Relaxed structures: Fm-3m CeO2(111) on Pmn21 Ag3AsS4(010)

4 cells of CeO2(111) on 1 of Ag3AsS4(010), with [1-21] along [001]; the film is strained by +0.7% and −1.2% in the plane and +0.5% along its normal. The learned potential PET-MAD placed the film on the substrate, for up to three pairs of terminations. DFT then relaxed up to 6 Å on each side of the interface, with the rest of the substrate held and the rest of the film rigid, and the same atoms of each slab alone.

The interface (24 Ag, 8 As, 24 Ce, 48 O and 32 S atoms), relaxed in r2SCAN+rVV10:
136
Lattice="6.5578 0 0 0 7.7247 0 0 0 60.48" pbc="T T F"
S 6.11 2.111 7.698
S 6.107 5.625 7.709
Ag 3.902 1.764 8.661
Ag 3.897 5.954 8.669
As 0.218 3.866 8.826
S 2.41 3.859 8.765
Ag 6.388 0.009 9.118
S 2.48 0.001 9.637
S 5.896 3.863 10.865
Ag 3.288 3.86 11.172
As 3.469 0 11.601
S 5.658 7.723 11.567
Ag 0.336 2.116 12.364
Ag 0.336 5.609 12.364
S 2.789 1.781 12.67
S 2.789 5.944 12.67
S 6.068 2.081 14.797
S 6.068 5.644 14.797
Ag 3.615 1.747 15.103
Ag 3.615 5.978 15.103
As 0.188 3.862 15.9
S 2.372 3.862 15.905
Ag 6.533 0 16.16
S 2.553 0 16.542
S 5.832 3.862 17.892
Ag 3.254 3.862 18.274
As 3.467 0 18.534
S 5.651 0 18.529
Ag 0.336 2.116 19.331
Ag 0.336 5.609 19.331
S 2.789 1.781 19.637
S 2.789 5.944 19.637
S 6.068 2.081 21.764
S 6.068 5.644 21.764
Ag 3.615 1.747 22.07
Ag 3.615 5.978 22.07
As 0.188 3.862 22.866
S 2.372 3.862 22.871
Ag 6.533 0 23.126
S 2.553 0 23.509
S 5.832 3.862 24.858
Ag 3.254 3.862 25.24
As 3.467 0 25.501
S 5.651 0 25.495
Ag 0.336 2.116 26.297
Ag 0.336 5.609 26.297
S 2.789 1.781 26.603
S 2.789 5.944 26.603
S 6.068 2.081 28.73
S 6.068 5.644 28.73
Ag 3.629 1.662 29.046
Ag 3.63 6.064 29.045
S 2.387 3.863 29.675
As 0.212 3.862 29.838
Ag 6.408 0 30.045
S 2.434 -0.001 30.453
S 5.957 3.857 31.884
Ag 3.42 3.856 31.957
As 3.339 7.72 32.444
S 5.528 7.719 32.402
S 2.718 1.88 33.416
Ag 0.22 1.964 33.405
Ag 0.219 5.749 33.406
S 2.718 5.834 33.413
O 5.782 1.957 35.501
O 5.782 5.755 35.502
O 2.47 3.856 35.656
O 2.481 7.719 35.796
Ce 3.57 1.931 36.344
Ce 3.57 5.779 36.345
Ce 0.307 3.856 36.403
Ce 0.316 7.718 36.401
O 4.744 7.718 37.138
O 1.357 1.943 37.18
O 4.693 3.856 37.159
O 1.358 5.769 37.18
O 3.596 1.916 38.679
O 0.316 3.856 38.725
O 3.597 5.796 38.679
O 0.333 7.719 38.711
Ce 1.417 1.925 39.499
Ce 4.691 3.856 39.492
Ce 1.416 5.788 39.499
Ce 4.693 7.718 39.487
O 5.78 1.921 40.281
O 2.516 3.857 40.282
O 5.78 5.792 40.281
O 2.515 7.719 40.288
O 1.434 1.925 41.852
O 4.713 3.857 41.852
O 1.434 5.788 41.852
O 4.713 7.719 41.852
Ce 5.804 1.926 42.64
Ce 2.525 3.857 42.64
Ce 5.804 5.788 42.64
Ce 2.525 7.719 42.64
O 3.616 1.925 43.427
O 0.337 3.856 43.427
O 3.616 5.787 43.427
O 0.337 7.719 43.427
O 5.806 1.925 44.998
O 2.527 3.857 44.998
O 5.806 5.788 44.998
O 2.527 7.719 44.998
Ce 3.618 1.926 45.786
Ce 0.339 3.857 45.786
Ce 3.618 5.788 45.786
Ce 0.339 7.719 45.786
O 1.43 1.925 46.574
O 4.709 3.856 46.574
O 1.43 5.787 46.574
O 4.709 7.719 46.574
O 3.637 1.924 48.137
O 0.358 3.855 48.137
O 3.637 5.787 48.137
O 0.358 7.718 48.137
Ce 1.453 1.927 48.916
Ce 4.732 3.858 48.916
Ce 1.453 5.79 48.916
Ce 4.732 7.721 48.916
O 5.827 1.925 49.716
O 2.548 3.856 49.716
O 5.827 5.787 49.716
O 2.548 7.718 49.716
O 1.475 1.925 51.241
O 4.754 3.856 51.241
O 1.475 5.787 51.241
O 4.754 7.718 51.241
Ce 5.843 1.925 52.043
Ce 2.564 3.857 52.043
Ce 5.843 5.788 52.043
Ce 2.564 7.719 52.043
O 3.684 1.925 52.803
O 0.405 3.856 52.803
O 3.684 5.787 52.803
O 0.405 7.719 52.803

The strained slab of Fm-3m CeO2(111) alone (24 Ce and 48 O atoms), relaxed in r2SCAN+rVV10:
72
Lattice="6.5578 0 0 0 7.7247 0 0 0 30.24" pbc="T T F"
O 5.737 1.923 6.519
O 2.458 3.854 6.519
O 5.737 5.785 6.519
O 2.458 7.717 6.519
Ce 3.577 1.924 7.287
Ce 0.298 3.855 7.287
Ce 3.577 5.786 7.287
Ce 0.298 7.718 7.287
O 1.385 1.923 8.079
O 4.664 3.854 8.079
O 1.385 5.786 8.079
O 4.664 7.717 8.079
O 3.591 1.924 9.604
O 0.313 3.855 9.604
O 3.591 5.786 9.604
O 0.313 7.717 9.604
Ce 1.407 1.924 10.405
Ce 4.686 3.855 10.405
Ce 1.407 5.786 10.405
Ce 4.686 7.717 10.405
O 5.78 1.924 11.192
O 2.501 3.855 11.192
O 5.78 5.786 11.192
O 2.501 7.717 11.192
O 1.427 1.924 12.76
O 4.706 3.855 12.76
O 1.427 5.786 12.76
O 4.706 7.717 12.76
Ce 5.797 1.924 13.548
Ce 2.518 3.855 13.548
Ce 5.797 5.787 13.548
Ce 2.518 7.718 13.548
O 3.609 1.923 14.336
O 0.33 3.855 14.336
O 3.609 5.786 14.336
O 0.33 7.717 14.336
O 5.799 1.924 15.907
O 2.52 3.855 15.907
O 5.799 5.786 15.907
O 2.52 7.717 15.907
Ce 3.611 1.924 16.695
Ce 0.332 3.855 16.695
Ce 3.611 5.787 16.695
Ce 0.332 7.718 16.695
O 1.423 1.923 17.482
O 4.702 3.855 17.482
O 1.423 5.786 17.482
O 4.702 7.717 17.482
O 3.63 1.923 19.045
O 0.351 3.854 19.045
O 3.63 5.785 19.045
O 0.351 7.716 19.045
Ce 1.446 1.926 19.825
Ce 4.725 3.857 19.825
Ce 1.446 5.788 19.825
Ce 4.725 7.719 19.825
O 5.82 1.923 20.625
O 2.541 3.854 20.625
O 5.82 5.786 20.625
O 2.541 7.717 20.625
O 1.468 1.923 22.149
O 4.747 3.854 22.149
O 1.468 5.785 22.149
O 4.747 7.717 22.149
Ce 5.836 1.924 22.952
Ce 2.557 3.855 22.952
Ce 5.836 5.786 22.952
Ce 2.557 7.718 22.952
O 3.677 1.924 23.711
O 0.398 3.855 23.711
O 3.677 5.786 23.711
O 0.398 7.717 23.711
